Relaxed structures: R-3m RbLuS2(10-11) on I-42d CuGaS2(110)

4 cells of RbLuS2(10-11) on 3 of CuGaS2(110), with [1-210] along [1-10]; the film is strained by +2.1% and −5.0% in the plane and +0.4% along its normal. The learned potential PET-MAD placed the film on the substrate, for up to three pairs of terminations. DFT then relaxed up to 6 Å on each side of the interface, with the rest of the substrate held and the rest of the film rigid, and the same atoms of each slab alone.

The interface (36 Cu, 36 Ga, 24 Lu, 24 Rb and 120 S atoms), relaxed in r2SCAN+rVV10:
240
Lattice="4.3727 6.0972 0 -14.9392 6.0972 0 0 0 57.6" pbc="T T F"
S -3.189 2.336 6.913
S -11.691 8.434 6.913
S -5.254 8.434 6.913
S -7.486 5.406 7.238
S -1.048 5.406 7.238
S -9.55 11.504 7.238
Cu -7.807 3.237 7.767
Cu -1.369 3.237 7.767
Ga -12.011 6.47 7.758
Ga -5.573 6.471 7.758
Ga 0.864 6.471 7.758
Cu -9.871 9.334 7.767
Cu -4.084 2.87 8.935
Cu -12.586 8.968 8.935
Cu -6.149 8.968 8.935
S 0.088 2.283 9.146
S -10.68 5.25 9.113
S -4.242 5.25 9.113
S 2.195 5.25 9.113
Ga -8.563 6.092 9.111
Ga -2.126 6.092 9.111
Ga 4.312 6.092 9.111
S -8.414 8.38 9.146
S -1.976 8.38 9.146
S -3.174 2.287 10.979
Ga -7.451 3.061 10.99
Ga -1.013 3.061 10.99
S -7.455 5.346 10.997
S -1.018 5.346 10.997
Cu -11.732 6.092 10.975
Cu -5.294 6.093 10.975
Cu 1.143 6.093 10.975
S -11.676 8.384 10.979
S -5.239 8.384 10.979
Ga -9.515 9.158 10.99
S -9.52 11.443 10.997
Cu 0 0 12.866
S 0.029 2.285 12.867
Ga -4.251 3.049 12.866
Ga 2.186 3.049 12.866
S -10.657 5.336 12.864
S -4.219 5.337 12.864
S 2.218 5.337 12.864
Cu -8.502 6.097 12.866
Cu -2.065 6.097 12.866
S -8.472 8.382 12.867
S -2.035 8.382 12.867
Ga -6.316 9.146 12.866
S -3.187 2.288 14.743
Cu -7.47 3.049 14.741
Cu -1.032 3.049 14.741
S -7.44 5.334 14.74
S -1.003 5.334 14.74
Ga -11.721 6.097 14.741
Ga -5.283 6.097 14.741
Ga 1.154 6.097 14.741
S -11.689 8.385 14.743
S -5.252 8.385 14.743
Cu -9.534 9.146 14.741
S -9.505 11.431 14.74
Ga 0 0 16.617
S 0.031 2.288 16.615
Cu -4.251 3.049 16.617
Cu 2.186 3.049 16.617
S -10.659 5.334 16.619
S -4.221 5.334 16.619
S 2.216 5.334 16.619
Ga -8.502 6.097 16.617
Ga -2.065 6.097 16.617
S -8.47 8.385 16.615
S -2.033 8.385 16.615
Cu -6.316 9.146 16.617
S -3.189 2.285 18.491
Ga -7.47 3.049 18.493
Ga -1.032 3.049 18.493
S -7.438 5.337 18.495
S -1.001 5.337 18.495
Cu -11.721 6.097 18.493
Cu -5.283 6.097 18.493
Cu 1.154 6.097 18.493
S -11.691 8.382 18.491
S -5.254 8.382 18.491
Ga -9.534 9.146 18.493
S -9.503 11.434 18.495
Cu 0 0 20.369
S 0.029 2.285 20.37
Ga -4.251 3.049 20.369
Ga 2.186 3.049 20.369
S -10.657 5.336 20.367
S -4.219 5.337 20.367
S 2.218 5.337 20.367
Cu -8.502 6.097 20.369
Cu -2.065 6.097 20.369
S -8.472 8.382 20.37
S -2.035 8.382 20.37
Ga -6.316 9.146 20.369
S -3.187 2.288 22.246
Cu -7.47 3.049 22.245
Cu -1.032 3.049 22.245
S -7.44 5.334 22.243
S -1.003 5.334 22.243
Ga -11.721 6.097 22.245
Ga -5.283 6.097 22.245
Ga 1.154 6.097 22.245
S -11.689 8.385 22.246
S -5.252 8.385 22.246
Cu -9.534 9.146 22.245
S -9.505 11.431 22.243
Ga 0.008 0.013 24.133
S 0.019 2.299 24.145
S -10.677 5.345 24.135
S -4.161 5.302 24.077
Ga -8.531 6.139 24.062
Ga -1.997 6.076 24.15
S -8.545 8.411 24.113
S -1.998 8.363 24.062
Cu -6.393 9.157 24.081
Cu -4.213 3.004 24.183
S 2.226 5.333 24.165
Cu -12.745 9.126 24.203
S -7.36 5.344 25.844
S -5.213 8.318 25.847
Ga -7.469 3.062 25.9
S -0.901 5.326 26.021
Cu -5.138 5.991 26.028
Ga -9.735 9.12 25.98
S -9.516 11.395 26.022
S -3.178 2.212 26.074
Ga -1.021 3.019 26.083
Cu -11.638 5.941 26.191
S -11.821 8.26 26.15
Cu 1.354 5.893 26.26
Ga -4.548 3.668 27.17
Cu -8.842 6.201 27.228
Ga -6.543 9.492 27.189
Cu -2.286 6.442 27.37
Cu 3.92 6.057 27.512
S -8.421 8.383 27.69
S -2.034 8.631 27.817
S -0.181 2.152 27.992
S -4.207 5.625 28.041
S -10.613 5.31 28.147
Ga 2.016 2.831 28.17
S 2.109 5.068 28.257
Rb 0.728 7.512 29.727
S -12.376 7.88 30.157
Rb -9.2 7.279 30.393
S -2.327 7.305 30.917
S -9.75 10.541 30.869
S -4.5 4.223 31.026
Lu -14.282 6.8 31.821
Lu -12.067 9.966 31.815
Lu -4.542 6.607 31.945
Lu -6.742 3.547 31.97
S -7.113 6.157 32.641
S 2.568 6.33 32.574
S -4.905 9.19 32.649
S 0.438 3.203 32.66
Rb -0.604 6.175 33.312
Rb -8.028 9.238 33.299
Rb -2.721 3.201 33.363
Rb -10.262 6.035 33.417
S -13.439 6.185 34.215
S -11.248 9.214 34.188
S -5.966 3.073 34.38
S -3.788 6.13 34.366
Lu 1.224 2.583 35.137
Lu -6.259 5.603 35.175
Lu 3.408 5.628 35.17
Lu -4.074 8.646 35.167
S -1.217 2.01 36.072
S -8.687 5.059 36.072
S 0.969 5.059 36.072
S -6.501 8.107 36.072
Rb -4.373 1.943 36.842
Rb -11.843 4.991 36.842
Rb -2.187 4.992 36.842
Rb -9.656 8.04 36.842
S -5.34 4.922 37.615
S -12.809 7.97 37.615
S -3.153 7.97 37.615
S -10.623 11.019 37.615
Lu -0.303 1.33 38.54
Lu -7.772 4.379 38.54
Lu 1.883 4.379 38.54
Lu -5.586 7.427 38.54
S -0.545 3.836 39.468
S -8.015 6.885 39.468
S 1.641 6.885 39.468
S -5.828 9.934 39.468
Rb -3.701 3.769 40.239
Rb -11.17 6.818 40.239
Rb -1.514 6.818 40.239
Rb -8.984 9.866 40.239
S -6.854 3.699 41.012
S -14.323 6.748 41.012
S -4.667 6.748 41.012
S -12.137 9.796 41.012
Lu 0.369 3.156 41.937
Lu -7.1 6.205 41.937
Lu 2.556 6.205 41.937
Lu -4.914 9.254 41.937
S -2.059 2.614 42.864
S -9.529 5.662 42.864
S 0.127 5.662 42.864
S -7.342 8.711 42.864
Rb -5.215 2.546 43.635
Rb -12.684 5.595 43.635
Rb -3.028 5.595 43.635
Rb -10.498 8.644 43.635
S 1.288 2.477 44.408
S -6.181 5.525 44.408
S 3.475 5.525 44.408
S -3.995 8.574 44.408
Lu -1.15 1.924 45.328
Lu -8.61 4.964 45.327
Lu 1.046 4.964 45.327
Lu -6.433 8.021 45.328
S -1.457 4.466 46.148
S -8.941 7.5 46.146
S 0.715 7.5 46.146
S -6.74 10.564 46.148
Rb -4.646 4.486 47.177
Rb -12.145 7.447 47.222
Rb -2.489 7.447 47.222
Rb -9.93 10.584 47.177
S -0.363 1.374 47.87
S -7.802 4.382 47.908
S 1.854 4.382 47.908
S -5.647 7.471 47.87
Lu -0.742 3.933 48.568
Lu -8.183 6.982 48.55
Lu 1.473 6.982 48.55
Lu -6.026 10.03 48.568
S -2.966 3.213 49.644
S -8.249 9.31 49.644
S -10.348 6.233 49.719
S -0.692 6.233 49.719
Rb -5.944 3.032 50.687
Rb -11.227 9.129 50.687

The strained slab of R-3m RbLuS2(10-11) alone (24 Lu, 24 Rb and 48 S atoms), relaxed in r2SCAN+rVV10:
96
Lattice="4.3727 6.0972 0 -14.9392 6.0972 0 0 0 34.56" pbc="T T F"
Rb -9.014 7.6 6.792
Rb 0.652 7.595 6.808
S -4.554 4.377 7.842
S -9.84 10.476 7.839
S -11.975 7.413 7.886
S -2.317 7.412 7.887
Lu -6.724 3.629 9.01
Lu -14.172 6.678 8.995
Lu -4.515 6.678 8.995
Lu -12.009 9.727 9.01
S -7.092 6.217 9.641
S 2.562 6.218 9.641
S 0.412 3.128 9.702
S -4.871 9.225 9.702
Rb -2.752 3.159 10.324
Rb -8.036 9.254 10.319
Rb -10.262 6.124 10.359
Rb -0.609 6.123 10.362
S -5.957 3.1 11.405
S -13.445 6.135 11.402
S -3.789 6.136 11.402
S -11.24 9.198 11.405
Lu 1.199 2.571 12.233
Lu -6.282 5.629 12.232
Lu 3.374 5.629 12.232
Lu -4.084 8.669 12.233
S -1.239 2.019 13.14
S -8.709 5.068 13.14
S 0.947 5.068 13.14
S -6.522 8.117 13.14
Rb -4.395 1.952 13.91
Rb -11.864 5.001 13.91
Rb -2.208 5.001 13.91
Rb -9.678 8.05 13.91
S -5.361 4.931 14.683
S -12.831 7.98 14.683
S -3.175 7.98 14.683
S -10.645 11.028 14.683
Lu -0.324 1.339 15.608
Lu -7.794 4.388 15.608
Lu 1.862 4.388 15.608
Lu -5.608 7.437 15.608
S -0.567 3.845 16.536
S -8.036 6.894 16.536
S 1.62 6.894 16.536
S -5.85 9.943 16.536
Rb -3.722 3.778 17.307
Rb -11.192 6.827 17.307
Rb -1.536 6.827 17.307
Rb -9.006 9.876 17.307
S -6.875 3.708 18.08
S -14.345 6.757 18.08
S -4.689 6.757 18.08
S -12.159 9.806 18.08
Lu 0.348 3.166 19.005
Lu -7.122 6.214 19.005
Lu 2.534 6.214 19.005
Lu -4.935 9.263 19.005
S -2.081 2.623 19.933
S -9.55 5.672 19.933
S 0.106 5.672 19.933
S -7.364 8.72 19.933
Rb -5.236 2.556 20.703
Rb -12.706 5.604 20.703
Rb -3.05 5.604 20.703
Rb -10.52 8.653 20.703
S 1.267 2.486 21.476
S -6.203 5.535 21.476
S 3.453 5.535 21.476
S -4.017 8.583 21.476
Lu -1.171 1.933 22.396
Lu -8.632 4.973 22.395
Lu 1.024 4.973 22.395
Lu -6.455 8.031 22.396
S -1.478 4.476 23.216
S -8.962 7.509 23.214
S 0.694 7.509 23.214
S -6.762 10.573 23.216
Rb -4.668 4.496 24.245
Rb -9.951 10.593 24.245
Rb -12.167 7.456 24.29
Rb -2.511 7.456 24.29
S -0.385 1.383 24.938
S -5.668 7.48 24.938
S -7.824 4.391 24.976
S 1.832 4.391 24.976
Lu -0.764 3.942 25.636
Lu -8.205 6.991 25.619
Lu 1.451 6.991 25.619
Lu -6.047 10.039 25.636
S -2.987 3.222 26.712
S -8.271 9.32 26.712
S -10.37 6.243 26.788
S -0.714 6.243 26.788
Rb -5.965 3.041 27.755
Rb -11.248 9.139 27.755
